Relaxed structures from a DFT study of H2 adsorbed on Al-terminated θ-CuAl2(001) precovered with 4.8 N(CH3)2 per nm²

They can include metastable forms and reference structures, such as a clean host or a free molecule. Learned potentials proposed many of the starting structures, and made any amorphous part.

A slab (Al64C14Cu24H44N7), relaxed in rev-vdW-DF2 with the first 48 atoms held:
153
Lattice="12.0884 0 0 0 12.0884 0 0 0 25" pbc="T T F"
Al 3.979 0.957 6
Al 10.023 0.957 6
Al 0.957 2.065 6
Al 7.001 2.065 6
Al 5.088 3.979 6
Al 11.132 3.979 6
Al 2.065 5.088 6
Al 8.11 5.088 6
Al 3.979 7.001 6
Al 10.023 7.001 6
Al 0.957 8.11 6
Al 7.001 8.11 6
Al 5.088 10.023 6
Al 11.132 10.023 6
Al 2.065 11.132 6
Al 8.11 11.132 6
Cu 0 0 7.218
Cu 6.044 0 7.218
Cu 3.022 3.022 7.218
Cu 9.066 3.022 7.218
Cu 0 6.044 7.218
Cu 6.044 6.044 7.218
Cu 3.022 9.066 7.218
Cu 9.066 9.066 7.218
Al 2.065 0.957 8.435
Al 8.11 0.957 8.435
Al 5.088 2.065 8.435
Al 11.132 2.065 8.435
Al 0.957 3.979 8.435
Al 7.001 3.979 8.435
Al 3.979 5.088 8.435
Al 10.023 5.088 8.435
Al 2.065 7.001 8.435
Al 8.11 7.001 8.435
Al 5.088 8.11 8.435
Al 11.132 8.11 8.435
Al 0.957 10.023 8.435
Al 7.001 10.023 8.435
Al 3.979 11.132 8.435
Al 10.023 11.132 8.435
Cu 0 0 9.653
Cu 6.044 0 9.653
Cu 3.022 3.022 9.653
Cu 9.066 3.022 9.653
Cu 0 6.044 9.653
Cu 6.044 6.044 9.653
Cu 3.022 9.066 9.653
Cu 9.066 9.066 9.653
Al 3.959 0.902 10.693
Al 10.037 0.93 10.712
Al 2.044 5.099 10.675
Al 3.904 6.993 10.72
Al 9.989 7.007 10.73
Al 2.05 11.114 10.716
Al 5.103 3.926 10.827
Al 0.938 8.129 10.815
Al 6.958 8.11 10.775
Al 8.158 11.137 10.795
Al 0.938 2.084 10.862
Al 7.025 2.099 10.869
Al 11.102 4.028 10.9
Al 8.036 5.083 10.866
Al 11.086 10.022 10.874
Al 5.04 10.081 10.863
Cu 3.011 2.956 12.112
Cu 5.913 6.02 12.067
Cu 9.057 9.015 12.147
Cu 3.011 9.113 12.146
Cu 6.186 0.012 12.182
Cu 12.017 0.014 12.205
Cu 0.001 6.141 12.172
Cu 8.98 3.145 12.318
Al 3.679 5.279 12.831
Al 2.383 0.579 12.876
Al 8.507 0.776 12.925
Al 9.806 5.479 12.923
Al 6.91 9.856 12.924
Al 0.894 9.952 12.918
Al 5.159 2.088 12.972
Al 11.238 2.213 12.959
Al 5.01 8.112 13.001
Al 1.126 4.234 13.118
Al 7.743 7.114 13.397
Al 11.069 8.039 13.365
Al 1.911 7.27 13.526
Al 7.003 4.474 13.618
Al 10.337 10.562 13.619
Al 4.37 11.072 13.695
N 0.127 3.165 14.507
N 5.89 3.066 14.59
N 9.217 11.905 14.589
H 1.942 2.093 14.783
H 7.617 1.884 14.896
H 10.285 3.986 14.861
H 10.922 1.003 14.992
H 4.138 4.256 14.975
H 7.935 10.249 15.013
N 7.224 5.95 15.067
H 5.153 6.485 15.105
N 10.712 9.148 15.088
H 7.191 11.822 15.319
C 6.721 2.198 15.45
C 1.076 2.43 15.373
C 11.236 3.836 15.395
N 2.08 7.247 15.38
H 8.773 8.316 15.373
H 0.602 9.873 15.438
C 8.135 11.27 15.379
C 10.023 0.643 15.512
C 4.756 3.481 15.456
H 1.524 5.233 15.529
H 3.001 9.135 15.548
N 4.46 11.108 15.561
H 2.774 0.271 15.688
H 4.104 2.617 15.675
H 9.225 5.567 15.653
H 6.15 1.309 15.77
H 0.606 1.551 15.845
H 11.597 4.81 15.76
C 6.022 6.433 15.78
H 9.46 1.51 15.896
H 5.987 9.689 15.871
C 9.674 8.568 15.954
C 11.832 9.463 15.994
C 8.228 5.651 16.105
H 1.452 3.089 16.176
C 1.845 6.07 16.17
H 6.2 7.44 16.197
C 2.768 8.249 16.156
H 11.023 3.198 16.27
C 3.475 11.823 16.345
H 10.361 0.041 16.374
H 7.052 2.742 16.353
H 5.128 3.874 16.415
H 10.059 7.646 16.423
C 5.322 10.353 16.444
H 8.427 11.18 16.437
H 0.086 8.557 16.521
H 7.992 4.707 16.631
H 5.76 5.773 16.624
H 3.723 7.853 16.562
H 2.766 5.737 16.705
H 11.52 10.209 16.749
H 9.383 9.253 16.771
H 8.258 6.447 16.867
H 3.943 0.477 17.032
H 1.066 6.219 16.953
H 2.18 8.581 17.041
H 2.879 11.136 16.987
H 4.739 9.717 17.142
H 5.947 11.013 17.086
H 0.897 0.128 18.185
H 0.458 0.582 18.592

A slab (Al64C14Cu24H44N7), relaxed in rev-vdW-DF2 with the first 48 atoms held:
153
Lattice="12.0884 0 0 0 12.0884 0 0 0 25" pbc="T T F"
Al 3.979 0.957 6
Al 10.023 0.957 6
Al 0.957 2.065 6
Al 7.001 2.065 6
Al 5.088 3.979 6
Al 11.132 3.979 6
Al 2.065 5.088 6
Al 8.11 5.088 6
Al 3.979 7.001 6
Al 10.023 7.001 6
Al 0.957 8.11 6
Al 7.001 8.11 6
Al 5.088 10.023 6
Al 11.132 10.023 6
Al 2.065 11.132 6
Al 8.11 11.132 6
Cu 0 0 7.218
Cu 6.044 0 7.218
Cu 3.022 3.022 7.218
Cu 9.066 3.022 7.218
Cu 0 6.044 7.218
Cu 6.044 6.044 7.218
Cu 3.022 9.066 7.218
Cu 9.066 9.066 7.218
Al 2.065 0.957 8.435
Al 8.11 0.957 8.435
Al 5.088 2.065 8.435
Al 11.132 2.065 8.435
Al 0.957 3.979 8.435
Al 7.001 3.979 8.435
Al 3.979 5.088 8.435
Al 10.023 5.088 8.435
Al 2.065 7.001 8.435
Al 8.11 7.001 8.435
Al 5.088 8.11 8.435
Al 11.132 8.11 8.435
Al 0.957 10.023 8.435
Al 7.001 10.023 8.435
Al 3.979 11.132 8.435
Al 10.023 11.132 8.435
Cu 0 0 9.653
Cu 6.044 0 9.653
Cu 3.022 3.022 9.653
Cu 9.066 3.022 9.653
Cu 0 6.044 9.653
Cu 6.044 6.044 9.653
Cu 3.022 9.066 9.653
Cu 9.066 9.066 9.653
Al 3.958 0.9 10.684
Al 10.038 0.936 10.719
Al 2.043 5.096 10.679
Al 3.901 6.992 10.718
Al 9.989 7.003 10.734
Al 2.047 11.112 10.713
Al 5.107 3.922 10.825
Al 0.935 8.13 10.822
Al 6.959 8.107 10.776
Al 8.161 11.137 10.791
Al 0.935 2.085 10.873
Al 7.027 2.094 10.873
Al 11.104 4.031 10.887
Al 8.034 5.081 10.862
Al 11.086 10.029 10.876
Al 5.04 10.079 10.863
Cu 3.021 2.947 12.107
Cu 5.913 6.022 12.064
Cu 9.059 9.01 12.144
Cu 3.006 9.113 12.148
Cu 6.188 0.004 12.18
Cu 12.009 0.04 12.215
Cu 0.006 6.125 12.175
Cu 8.962 3.142 12.327
Al 3.695 5.277 12.829
Al 2.403 0.568 12.868
Al 8.505 0.763 12.93
Al 9.796 5.455 12.92
Al 6.915 9.851 12.922
Al 0.892 9.97 12.923
Al 5.154 2.072 12.971
Al 11.223 2.267 12.968
Al 5.01 8.114 12.998
Al 1.179 4.236 13.138
Al 7.746 7.099 13.397
Al 11.075 8.033 13.351
Al 1.913 7.264 13.52
Al 6.984 4.462 13.615
Al 10.339 10.551 13.622
Al 4.384 11.061 13.705
N 0.15 3.202 14.523
N 5.876 3.052 14.588
N 9.22 11.893 14.594
H 1.748 1.827 14.776
H 7.603 1.871 14.896
H 11.066 4.93 14.949
H 10.89 1.039 14.976
H 4.136 4.258 14.977
H 7.92 10.246 14.996
N 7.204 5.931 15.065
H 5.143 6.504 15.095
N 10.709 9.126 15.083
C 6.703 2.18 15.447
C 1.017 2.376 15.388
C 11.318 3.958 15.405
N 2.066 7.253 15.375
H 8.767 8.295 15.356
H 0.596 9.852 15.446
C 8.154 11.247 15.395
H 7.221 11.82 15.394
C 10.022 0.634 15.514
C 4.741 3.47 15.452
H 1.437 5.261 15.533
H 3.029 9.119 15.542
H 10.381 3.408 15.589
N 4.479 11.097 15.571
H 2.817 0.29 15.704
H 4.076 2.613 15.656
H 9.179 5.444 15.654
H 6.131 1.289 15.758
C 6.007 6.429 15.774
H 9.437 1.468 15.939
C 9.673 8.526 15.939
H 5.99 9.66 15.875
H 0.443 1.644 15.982
C 11.825 9.437 15.996
H 1.58 3.017 16.09
C 8.193 5.605 16.107
C 1.786 6.089 16.171
H 6.201 7.43 16.202
C 2.769 8.242 16.152
H 10.406 0.025 16.351
H 7.029 2.719 16.355
H 5.112 3.848 16.418
H 11.797 4.166 16.376
H 10.057 7.59 16.38
H 8.483 11.108 16.437
C 3.505 11.824 16.359
H 0.078 8.53 16.52
C 5.33 10.326 16.45
H 5.726 5.767 16.61
H 3.71 7.826 16.572
H 7.902 4.692 16.66
H 2.69 5.73 16.715
H 8.273 6.418 16.849
H 9.388 9.189 16.776
H 11.509 10.179 16.755
H 1.003 6.271 16.944
H 3.987 0.464 17.05
H 2.179 8.594 17.029
H 2.893 11.146 16.995
H 4.74 9.692 17.143
H 5.961 10.976 17.098
H 7.461 0.73 18.473
H 8.059 1.097 18.741

A slab (Al64C14Cu24H44N7), relaxed in rev-vdW-DF2 with the first 48 atoms held:
153
Lattice="12.0884 0 0 0 12.0884 0 0 0 25" pbc="T T F"
Al 3.979 0.957 6
Al 10.023 0.957 6
Al 0.957 2.065 6
Al 7.001 2.065 6
Al 5.088 3.979 6
Al 11.132 3.979 6
Al 2.065 5.088 6
Al 8.11 5.088 6
Al 3.979 7.001 6
Al 10.023 7.001 6
Al 0.957 8.11 6
Al 7.001 8.11 6
Al 5.088 10.023 6
Al 11.132 10.023 6
Al 2.065 11.132 6
Al 8.11 11.132 6
Cu 0 0 7.218
Cu 6.044 0 7.218
Cu 3.022 3.022 7.218
Cu 9.066 3.022 7.218
Cu 0 6.044 7.218
Cu 6.044 6.044 7.218
Cu 3.022 9.066 7.218
Cu 9.066 9.066 7.218
Al 2.065 0.957 8.435
Al 8.11 0.957 8.435
Al 5.088 2.065 8.435
Al 11.132 2.065 8.435
Al 0.957 3.979 8.435
Al 7.001 3.979 8.435
Al 3.979 5.088 8.435
Al 10.023 5.088 8.435
Al 2.065 7.001 8.435
Al 8.11 7.001 8.435
Al 5.088 8.11 8.435
Al 11.132 8.11 8.435
Al 0.957 10.023 8.435
Al 7.001 10.023 8.435
Al 3.979 11.132 8.435
Al 10.023 11.132 8.435
Cu 0 0 9.653
Cu 6.044 0 9.653
Cu 3.022 3.022 9.653
Cu 9.066 3.022 9.653
Cu 0 6.044 9.653
Cu 6.044 6.044 9.653
Cu 3.022 9.066 9.653
Cu 9.066 9.066 9.653
Al 3.959 0.903 10.692
Al 10.037 0.931 10.713
Al 2.044 5.099 10.675
Al 3.904 6.994 10.719
Al 9.989 7.007 10.73
Al 2.05 11.114 10.716
Al 5.103 3.927 10.826
Al 0.938 8.128 10.815
Al 6.958 8.11 10.775
Al 8.159 11.138 10.794
Al 0.938 2.084 10.863
Al 7.026 2.099 10.868
Al 11.102 4.028 10.901
Al 8.036 5.083 10.866
Al 11.086 10.022 10.874
Al 5.04 10.082 10.863
Cu 3.011 2.955 12.112
Cu 5.913 6.021 12.067
Cu 9.057 9.016 12.147
Cu 3.011 9.113 12.146
Cu 6.186 0.013 12.181
Cu 12.017 0.014 12.205
Cu 0.002 6.14 12.173
Cu 8.981 3.144 12.318
Al 3.679 5.279 12.83
Al 2.385 0.577 12.876
Al 8.506 0.775 12.924
Al 9.806 5.479 12.923
Al 6.91 9.857 12.923
Al 0.894 9.951 12.917
Al 5.16 2.089 12.971
Al 11.237 2.212 12.961
Al 5.011 8.114 13.001
Al 1.126 4.232 13.118
Al 7.743 7.115 13.397
Al 11.068 8.038 13.365
Al 1.912 7.271 13.526
Al 7.004 4.476 13.617
Al 10.338 10.562 13.618
Al 4.374 11.075 13.699
N 0.127 3.164 14.51
N 5.891 3.069 14.587
N 9.219 11.905 14.589
H 1.936 2.082 14.786
H 7.618 1.887 14.896
H 10.291 3.998 14.861
H 10.927 0.999 14.99
H 4.141 4.261 14.974
H 7.928 10.255 15.003
N 7.223 5.952 15.067
H 5.153 6.488 15.104
N 10.713 9.148 15.088
H 7.199 11.829 15.337
C 6.722 2.203 15.448
C 1.076 2.431 15.377
C 11.239 3.839 15.398
N 2.086 7.248 15.38
H 8.772 8.32 15.374
H 0.605 9.869 15.435
C 8.139 11.27 15.38
C 10.024 0.646 15.509
C 4.757 3.485 15.453
H 1.537 5.232 15.53
H 3.001 9.139 15.548
N 4.465 11.114 15.566
H 2.79 0.291 15.69
H 4.103 2.622 15.672
H 9.224 5.567 15.656
H 6.151 1.315 15.771
H 11.606 4.809 15.767
C 6.022 6.435 15.78
H 9.462 1.516 15.886
H 0.603 1.558 15.861
H 5.985 9.689 15.878
C 9.675 8.568 15.955
C 11.835 9.462 15.993
C 8.226 5.652 16.106
H 1.462 3.094 16.172
C 1.855 6.07 16.171
H 6.2 7.443 16.197
C 2.771 8.252 16.156
H 11.018 3.2 16.27
C 3.485 11.839 16.349
H 10.356 0.047 16.376
H 7.053 2.749 16.35
H 5.13 3.877 16.413
H 10.059 7.644 16.42
C 5.323 10.356 16.45
H 8.441 11.164 16.434
H 0.086 8.557 16.522
H 7.989 4.709 16.633
H 5.759 5.776 16.624
H 3.728 7.859 16.561
H 2.776 5.741 16.706
H 11.525 10.211 16.747
H 9.387 9.251 16.774
H 8.257 6.45 16.868
H 3.961 0.491 17.032
H 1.075 6.218 16.953
H 2.182 8.583 17.041
H 2.882 11.16 16.992
H 4.738 9.725 17.149
H 5.952 11.015 17.09
H 7.601 0.88 18.458
H 8.214 1.229 18.718

A slab (Al64C14Cu24H44N7), relaxed in rev-vdW-DF2 with the first 48 atoms held:
153
Lattice="12.0884 0 0 0 12.0884 0 0 0 25" pbc="T T F"
Al 3.979 0.957 6
Al 10.023 0.957 6
Al 0.957 2.065 6
Al 7.001 2.065 6
Al 5.088 3.979 6
Al 11.132 3.979 6
Al 2.065 5.088 6
Al 8.11 5.088 6
Al 3.979 7.001 6
Al 10.023 7.001 6
Al 0.957 8.11 6
Al 7.001 8.11 6
Al 5.088 10.023 6
Al 11.132 10.023 6
Al 2.065 11.132 6
Al 8.11 11.132 6
Cu 0 0 7.218
Cu 6.044 0 7.218
Cu 3.022 3.022 7.218
Cu 9.066 3.022 7.218
Cu 0 6.044 7.218
Cu 6.044 6.044 7.218
Cu 3.022 9.066 7.218
Cu 9.066 9.066 7.218
Al 2.065 0.957 8.435
Al 8.11 0.957 8.435
Al 5.088 2.065 8.435
Al 11.132 2.065 8.435
Al 0.957 3.979 8.435
Al 7.001 3.979 8.435
Al 3.979 5.088 8.435
Al 10.023 5.088 8.435
Al 2.065 7.001 8.435
Al 8.11 7.001 8.435
Al 5.088 8.11 8.435
Al 11.132 8.11 8.435
Al 0.957 10.023 8.435
Al 7.001 10.023 8.435
Al 3.979 11.132 8.435
Al 10.023 11.132 8.435
Cu 0 0 9.653
Cu 6.044 0 9.653
Cu 3.022 3.022 9.653
Cu 9.066 3.022 9.653
Cu 0 6.044 9.653
Cu 6.044 6.044 9.653
Cu 3.022 9.066 9.653
Cu 9.066 9.066 9.653
Al 3.958 0.9 10.684
Al 10.038 0.936 10.719
Al 2.043 5.096 10.679
Al 3.901 6.992 10.718
Al 9.99 7.003 10.734
Al 2.047 11.112 10.713
Al 5.107 3.922 10.825
Al 0.936 8.131 10.822
Al 6.959 8.108 10.776
Al 8.161 11.137 10.792
Al 0.936 2.086 10.872
Al 7.027 2.094 10.873
Al 11.104 4.031 10.886
Al 8.034 5.082 10.862
Al 11.086 10.029 10.876
Al 5.04 10.079 10.863
Cu 3.021 2.948 12.107
Cu 5.914 6.021 12.063
Cu 9.059 9.011 12.144
Cu 3.006 9.113 12.148
Cu 6.189 0.004 12.181
Cu 12.009 0.041 12.215
Cu 0.007 6.126 12.174
Cu 8.963 3.142 12.327
Al 3.696 5.277 12.83
Al 2.402 0.569 12.868
Al 8.506 0.764 12.93
Al 9.797 5.455 12.92
Al 6.915 9.851 12.923
Al 0.893 9.971 12.924
Al 5.154 2.072 12.971
Al 11.225 2.269 12.967
Al 5.011 8.114 12.998
Al 1.181 4.241 13.139
Al 7.747 7.098 13.397
Al 11.075 8.033 13.351
Al 1.913 7.264 13.521
Al 6.983 4.461 13.615
Al 10.339 10.551 13.622
Al 4.383 11.061 13.702
N 0.153 3.207 14.52
N 5.876 3.051 14.59
N 9.222 11.895 14.594
H 1.759 1.84 14.773
H 7.604 1.869 14.896
H 11.069 4.934 14.949
H 10.892 1.044 14.973
H 4.134 4.253 14.979
H 7.926 10.247 15.002
N 7.204 5.931 15.064
H 5.143 6.504 15.094
N 10.707 9.125 15.083
C 6.704 2.177 15.447
C 1.02 2.378 15.385
C 11.321 3.961 15.404
N 2.065 7.255 15.376
H 8.766 8.292 15.353
H 0.591 9.857 15.45
C 8.156 11.251 15.396
H 7.221 11.82 15.388
C 10.026 0.635 15.514
C 4.741 3.467 15.454
H 1.441 5.263 15.536
H 3.026 9.123 15.541
H 10.384 3.411 15.587
N 4.477 11.095 15.569
H 2.799 0.268 15.703
H 4.078 2.609 15.66
H 9.178 5.442 15.653
H 6.132 1.285 15.757
C 6.007 6.429 15.774
H 9.442 1.467 15.943
C 9.671 8.524 15.937
H 5.997 9.667 15.872
H 0.447 1.64 15.969
C 11.822 9.437 15.998
H 1.575 3.018 16.096
C 8.192 5.604 16.107
C 1.788 6.092 16.172
H 6.201 7.43 16.201
C 2.767 8.246 16.152
H 10.416 0.024 16.347
H 7.029 2.715 16.357
H 5.112 3.848 16.419
H 11.799 4.167 16.375
H 10.055 7.589 16.379
C 5.334 10.329 16.448
H 8.482 11.118 16.44
C 3.496 11.812 16.357
H 0.077 8.528 16.519
H 5.726 5.767 16.61
H 3.709 7.831 16.572
H 7.901 4.691 16.659
H 2.693 5.735 16.717
H 8.273 6.416 16.849
H 9.384 9.187 16.774
H 11.501 10.174 16.759
H 1.005 6.272 16.946
H 3.969 0.458 17.048
H 2.177 8.598 17.029
H 2.895 11.124 16.993
H 4.747 9.691 17.14
H 5.96 10.982 17.096
H 0.91 0.088 18.193
H 0.456 0.518 18.611

A slab (Al64C14Cu24H44N7), relaxed in rev-vdW-DF2 with the first 48 atoms held:
153
Lattice="12.0884 0 0 0 12.0884 0 0 0 25" pbc="T T F"
Al 3.979 0.957 6
Al 10.023 0.957 6
Al 0.957 2.065 6
Al 7.001 2.065 6
Al 5.088 3.979 6
Al 11.132 3.979 6
Al 2.065 5.088 6
Al 8.11 5.088 6
Al 3.979 7.001 6
Al 10.023 7.001 6
Al 0.957 8.11 6
Al 7.001 8.11 6
Al 5.088 10.023 6
Al 11.132 10.023 6
Al 2.065 11.132 6
Al 8.11 11.132 6
Cu 0 0 7.218
Cu 6.044 0 7.218
Cu 3.022 3.022 7.218
Cu 9.066 3.022 7.218
Cu 0 6.044 7.218
Cu 6.044 6.044 7.218
Cu 3.022 9.066 7.218
Cu 9.066 9.066 7.218
Al 2.065 0.957 8.435
Al 8.11 0.957 8.435
Al 5.088 2.065 8.435
Al 11.132 2.065 8.435
Al 0.957 3.979 8.435
Al 7.001 3.979 8.435
Al 3.979 5.088 8.435
Al 10.023 5.088 8.435
Al 2.065 7.001 8.435
Al 8.11 7.001 8.435
Al 5.088 8.11 8.435
Al 11.132 8.11 8.435
Al 0.957 10.023 8.435
Al 7.001 10.023 8.435
Al 3.979 11.132 8.435
Al 10.023 11.132 8.435
Cu 0 0 9.653
Cu 6.044 0 9.653
Cu 3.022 3.022 9.653
Cu 9.066 3.022 9.653
Cu 0 6.044 9.653
Cu 6.044 6.044 9.653
Cu 3.022 9.066 9.653
Cu 9.066 9.066 9.653
Al 9.923 6.954 10.647
Al 3.973 0.907 10.701
Al 2.073 5.104 10.667
Al 3.918 7.01 10.735
Al 10.035 0.94 10.757
Al 7.03 2.103 10.828
Al 5.118 3.956 10.803
Al 0.941 8.117 10.821
Al 6.941 8.14 10.773
Al 2.039 11.098 10.771
Al 8.151 11.155 10.791
Al 0.986 2.072 10.875
Al 11.134 3.967 10.852
Al 8.009 5.044 10.856
Al 4.997 10.103 10.888
Al 11.13 10.059 10.89
Cu 3.081 2.964 12.116
Cu 0.043 6.012 12.097
Cu 5.965 6.058 12.09
Cu 0.036 0.012 12.17
Cu 6.128 0.05 12.184
Cu 2.943 9.108 12.207
Cu 9.053 9.158 12.198
Cu 9.025 3.08 12.284
Al 3.731 5.296 12.833
Al 9.804 5.419 12.832
Al 2.464 0.604 12.9
Al 11.07 7.996 12.876
Al 6.863 9.909 12.923
Al 8.397 0.767 12.959
Al 5.275 2.221 12.956
Al 11.284 2.2 12.967
Al 4.992 8.129 13.023
Al 1.223 4.202 13.121
Al 0.864 9.907 13.208
Al 7.828 7.223 13.36
Al 1.878 7.193 13.526
Al 10.49 10.842 13.581
Al 7.169 4.605 13.662
Al 4.38 11.067 13.768
N 0.153 3.226 14.507
N 6.011 3.205 14.587
N 9.207 11.964 14.63
H 1.709 1.828 14.879
H 7.714 2.003 14.871
H 11.171 5.032 14.875
H 7.931 10.272 14.917
H 4.324 4.479 14.986
N 11.841 10.23 14.965
H 10.749 1.275 15.06
N 7.415 6.145 15.073
H 5.325 6.55 15.206
H 0.878 11.996 15.197
C 11.294 4.031 15.32
H 10.688 8.461 15.296
C 6.823 2.31 15.436
C 1.015 2.471 15.442
C 4.88 3.645 15.444
H 10.301 3.559 15.384
N 2.043 7.232 15.383
H 9.477 5.922 15.508
H 3.046 9.081 15.532
C 8.277 11.168 15.459
C 9.905 0.782 15.564
H 4.167 2.819 15.606
H 1.417 5.245 15.553
N 4.574 11.153 15.626
H 6.255 1.413 15.735
H 3.245 0.686 15.793
C 6.223 6.552 15.843
C 11.387 9.125 15.835
C 0.563 11.136 15.798
H 7.396 11.751 15.758
H 5.895 9.543 15.898
H 9.241 1.558 15.975
C 8.531 6.087 16.037
H 0.42 1.844 16.126
H 1.62 3.161 16.056
C 1.761 6.074 16.188
C 2.766 8.214 16.15
H 0.142 8.509 16.185
H 1.465 10.619 16.161
H 7.161 2.838 16.349
H 11.683 4.171 16.34
H 6.356 7.567 16.254
C 3.85 0.025 16.431
H 10.311 0.211 16.413
H 5.25 3.978 16.427
H 8.789 10.804 16.368
C 5.33 10.277 16.49
H 8.613 7.04 16.595
H 3.699 7.783 16.577
H 2.665 5.721 16.737
H 6.049 5.875 16.698
H 10.845 9.533 16.71
H 0.014 11.494 16.688
H 8.384 5.277 16.778
H 4.536 0.662 17.033
H 0.975 6.258 16.956
H 2.183 8.589 17.023
H 6.048 10.842 17.126
H 4.678 9.719 17.195
H 3.168 11.622 17.162
H 7.609 9.262 18.432
H 8.176 8.875 18.737

A slab (Al64C14Cu24H44N7), relaxed in rev-vdW-DF2 with the first 48 atoms held:
153
Lattice="12.0884 0 0 0 12.0884 0 0 0 25" pbc="T T F"
Al 3.979 0.957 6
Al 10.023 0.957 6
Al 0.957 2.065 6
Al 7.001 2.065 6
Al 5.088 3.979 6
Al 11.132 3.979 6
Al 2.065 5.088 6
Al 8.11 5.088 6
Al 3.979 7.001 6
Al 10.023 7.001 6
Al 0.957 8.11 6
Al 7.001 8.11 6
Al 5.088 10.023 6
Al 11.132 10.023 6
Al 2.065 11.132 6
Al 8.11 11.132 6
Cu 0 0 7.218
Cu 6.044 0 7.218
Cu 3.022 3.022 7.218
Cu 9.066 3.022 7.218
Cu 0 6.044 7.218
Cu 6.044 6.044 7.218
Cu 3.022 9.066 7.218
Cu 9.066 9.066 7.218
Al 2.065 0.957 8.435
Al 8.11 0.957 8.435
Al 5.088 2.065 8.435
Al 11.132 2.065 8.435
Al 0.957 3.979 8.435
Al 7.001 3.979 8.435
Al 3.979 5.088 8.435
Al 10.023 5.088 8.435
Al 2.065 7.001 8.435
Al 8.11 7.001 8.435
Al 5.088 8.11 8.435
Al 11.132 8.11 8.435
Al 0.957 10.023 8.435
Al 7.001 10.023 8.435
Al 3.979 11.132 8.435
Al 10.023 11.132 8.435
Cu 0 0 9.653
Cu 6.044 0 9.653
Cu 3.022 3.022 9.653
Cu 9.066 3.022 9.653
Cu 0 6.044 9.653
Cu 6.044 6.044 9.653
Cu 3.022 9.066 9.653
Cu 9.066 9.066 9.653
Al 3.958 0.899 10.683
Al 10.039 0.937 10.72
Al 2.043 5.096 10.679
Al 3.901 6.992 10.718
Al 9.99 7.002 10.734
Al 2.046 11.111 10.714
Al 5.107 3.921 10.824
Al 0.935 8.13 10.823
Al 6.96 8.107 10.776
Al 8.162 11.137 10.791
Al 0.936 2.086 10.872
Al 7.028 2.093 10.874
Al 11.104 4.031 10.885
Al 8.034 5.081 10.863
Al 11.086 10.029 10.876
Al 5.04 10.079 10.863
Cu 3.022 2.947 12.107
Cu 5.914 6.021 12.063
Cu 9.06 9.01 12.144
Cu 3.006 9.113 12.149
Cu 6.191 0.003 12.181
Cu 12.011 0.042 12.215
Cu 0.007 6.125 12.174
Cu 8.963 3.14 12.327
Al 3.698 5.276 12.83
Al 2.405 0.568 12.868
Al 8.508 0.76 12.931
Al 9.797 5.452 12.92
Al 6.917 9.851 12.923
Al 0.892 9.97 12.925
Al 5.153 2.07 12.971
Al 11.226 2.272 12.968
Al 5.012 8.115 12.998
Al 1.185 4.242 13.14
Al 7.748 7.096 13.396
Al 11.075 8.03 13.351
Al 1.915 7.262 13.521
Al 6.982 4.459 13.614
Al 10.342 10.547 13.624
Al 4.388 11.062 13.705
N 0.156 3.208 14.522
N 5.876 3.048 14.589
N 9.229 11.892 14.596
H 1.748 1.826 14.775
H 7.604 1.866 14.894
H 11.07 4.935 14.947
H 10.898 1.043 14.969
H 4.136 4.253 14.979
H 7.923 10.251 14.999
N 7.202 5.927 15.063
H 5.142 6.505 15.093
N 10.704 9.117 15.084
C 6.703 2.172 15.445
C 1.02 2.378 15.387
C 11.328 3.966 15.406
N 2.073 7.255 15.375
H 8.762 8.287 15.35
C 8.167 11.248 15.403
H 7.239 11.826 15.415
C 10.034 0.635 15.512
C 4.742 3.465 15.453
H 1.467 5.256 15.539
H 3.021 9.129 15.538
H 0.588 9.848 15.454
H 10.394 3.414 15.599
N 4.487 11.097 15.571
H 2.814 0.277 15.708
H 6.131 1.279 15.75
H 4.078 2.607 15.659
H 9.174 5.431 15.653
C 6.006 6.428 15.773
H 9.449 1.468 15.94
C 9.668 8.513 15.935
H 6.002 9.664 15.871
H 0.441 1.651 15.981
C 11.818 9.426 16
H 1.585 3.016 16.09
C 8.188 5.596 16.106
C 2.768 8.251 16.15
C 1.807 6.089 16.174
H 6.202 7.427 16.201
H 10.425 0.027 16.346
H 7.027 2.707 16.356
H 5.114 3.844 16.419
H 11.812 4.181 16.373
H 10.05 7.574 16.37
C 5.341 10.327 16.449
H 8.506 11.099 16.441
C 3.509 11.816 16.361
H 0.074 8.516 16.518
H 5.723 5.765 16.608
H 3.713 7.844 16.569
H 7.893 4.684 16.658
H 2.716 5.742 16.718
H 8.272 6.408 16.849
H 9.384 9.171 16.776
H 11.497 10.16 16.764
H 1.024 6.264 16.948
H 2.177 8.6 17.026
H 2.904 11.13 16.996
H 3.985 0.459 17.053
H 4.752 9.69 17.14
H 5.97 10.978 17.097
H 0.904 0.061 18.203
H 0.442 0.483 18.619
